Relaxed structures from a DFT study of CF4 adsorbed on Si(100)-(2×1), with one F on each dimer atom

They can include metastable forms and reference structures, such as a clean host or a free molecule. Learned potentials proposed many of the starting structures, and made any amorphous part.

A slab (CF12H16Si56), relaxed in r2SCAN+rVV10 with the first 32 atoms held:
85
Lattice="10.8715 0 0 0 10.8715 0 0 0 27" pbc="T T F"
H 0.805 0.805 5.004
H 6.24 0.804 5
H 1.912 1.912 5.004
H 7.35 1.914 5
H 3.523 3.523 5.004
H 8.957 3.522 5
H 4.63 4.63 5.004
H 10.068 4.632 5
H 0.804 6.24 5
H 6.241 6.241 5.004
H 7.348 7.348 5.004
H 1.914 7.35 5
H 3.522 8.957 5
H 8.959 8.959 5.004
H 4.632 10.068 5
H 10.066 10.066 5.004
Si 0 0 5.927
Si 5.436 0 5.927
Si 2.718 2.718 5.927
Si 8.154 2.718 5.927
Si 0 5.436 5.927
Si 5.436 5.436 5.927
Si 2.718 8.154 5.927
Si 8.154 8.154 5.927
Si 4.077 1.359 7.286
Si 9.513 1.359 7.286
Si 1.359 4.077 7.286
Si 6.795 4.077 7.286
Si 4.077 6.795 7.286
Si 9.513 6.795 7.286
Si 1.359 9.513 7.286
Si 6.795 9.513 7.286
Si 8.132 0.02 8.642
Si 5.454 2.698 8.643
Si 10.854 2.738 8.643
Si 8.176 5.416 8.642
Si 2.698 5.453 8.643
Si 0.02 8.132 8.642
Si 5.416 8.177 8.642
Si 2.738 10.854 8.643
Si 1.363 1.363 9.934
Si 4.074 4.073 9.934
Si 6.797 6.798 9.925
Si 9.51 9.511 9.925
Si 6.791 1.359 10.07
Si 9.517 4.078 10.069
Si 1.359 6.791 10.069
Si 4.078 9.517 10.069
Si 5.438 5.439 11.246
Si 10.869 10.87 11.248
Si 2.719 2.718 11.275
Si 8.154 8.154 11.257
Si 5.431 0.005 11.469
Si 8.154 2.718 11.454
Si 0.005 5.431 11.468
Si 2.718 8.154 11.454
Si 9.567 1.3 12.716
Si 6.741 4.138 12.714
Si 4.137 6.741 12.714
Si 9.458 6.85 12.727
Si 6.85 9.458 12.727
Si 1.299 9.568 12.714
Si 4.02 1.416 12.753
Si 1.417 4.019 12.751
Si 2.204 0.488 13.939
Si 0.489 2.206 13.94
Si 4.948 3.234 13.936
Si 3.23 4.949 13.938
Si 7.65 5.939 13.926
Si 5.938 7.651 13.926
Si 10.37 8.658 13.926
Si 8.657 10.37 13.926
F 2.579 0.028 15.428
F 0.038 2.586 15.429
F 5.407 2.857 15.426
F 2.848 5.406 15.425
F 8.035 5.544 15.43
F 5.544 8.036 15.43
F 10.763 8.272 15.43
F 8.271 10.762 15.431
F 2.741 2.711 16.247
C 3.12 2.626 17.532
F 3.904 1.577 17.68
F 3.767 3.727 17.859
F 2.042 2.494 18.281

A slab (CF12H16Si56), relaxed in r2SCAN+rVV10 with the first 32 atoms held:
85
Lattice="10.8715 0 0 0 10.8715 0 0 0 27" pbc="T T F"
H 0.805 0.805 5.004
H 6.24 0.804 5
H 1.912 1.912 5.004
H 7.35 1.914 5
H 3.523 3.523 5.004
H 8.957 3.522 5
H 4.63 4.63 5.004
H 10.068 4.632 5
H 0.804 6.24 5
H 6.241 6.241 5.004
H 7.348 7.348 5.004
H 1.914 7.35 5
H 3.522 8.957 5
H 8.959 8.959 5.004
H 4.632 10.068 5
H 10.066 10.066 5.004
Si 0 0 5.927
Si 5.436 0 5.927
Si 2.718 2.718 5.927
Si 8.154 2.718 5.927
Si 0 5.436 5.927
Si 5.436 5.436 5.927
Si 2.718 8.154 5.927
Si 8.154 8.154 5.927
Si 4.077 1.359 7.286
Si 9.513 1.359 7.286
Si 1.359 4.077 7.286
Si 6.795 4.077 7.286
Si 4.077 6.795 7.286
Si 9.513 6.795 7.286
Si 1.359 9.513 7.286
Si 6.795 9.513 7.286
Si 8.132 0.02 8.642
Si 5.453 2.698 8.643
Si 10.854 2.738 8.643
Si 8.176 5.416 8.642
Si 2.699 5.454 8.643
Si 0.02 8.131 8.642
Si 5.416 8.176 8.642
Si 2.738 10.854 8.643
Si 1.363 1.363 9.935
Si 4.074 4.074 9.934
Si 6.798 6.797 9.925
Si 9.511 9.51 9.925
Si 6.791 1.359 10.069
Si 9.517 4.077 10.069
Si 1.359 6.791 10.069
Si 4.078 9.517 10.069
Si 5.439 5.438 11.247
Si 10.87 10.868 11.247
Si 2.718 2.719 11.275
Si 8.154 8.154 11.257
Si 5.431 0.005 11.469
Si 8.153 2.718 11.454
Si 0.005 5.431 11.469
Si 2.718 8.154 11.453
Si 9.567 1.298 12.713
Si 6.74 4.136 12.716
Si 4.138 6.74 12.713
Si 9.458 6.85 12.726
Si 6.85 9.458 12.727
Si 1.3 9.566 12.715
Si 4.019 1.417 12.751
Si 1.416 4.02 12.754
Si 2.206 0.487 13.938
Si 0.488 2.203 13.936
Si 4.947 3.231 13.94
Si 3.232 4.949 13.938
Si 7.65 5.938 13.926
Si 5.938 7.65 13.926
Si 10.37 8.657 13.926
Si 8.658 10.369 13.926
F 2.587 0.032 15.426
F 0.028 2.578 15.426
F 5.398 2.851 15.429
F 2.859 5.411 15.427
F 8.036 5.545 15.43
F 5.544 8.035 15.43
F 10.763 8.271 15.43
F 8.273 10.764 15.43
F 2.693 2.734 16.239
C 2.321 2.843 17.524
F 1.528 3.885 17.656
F 1.687 1.742 17.878
F 3.402 3 18.264
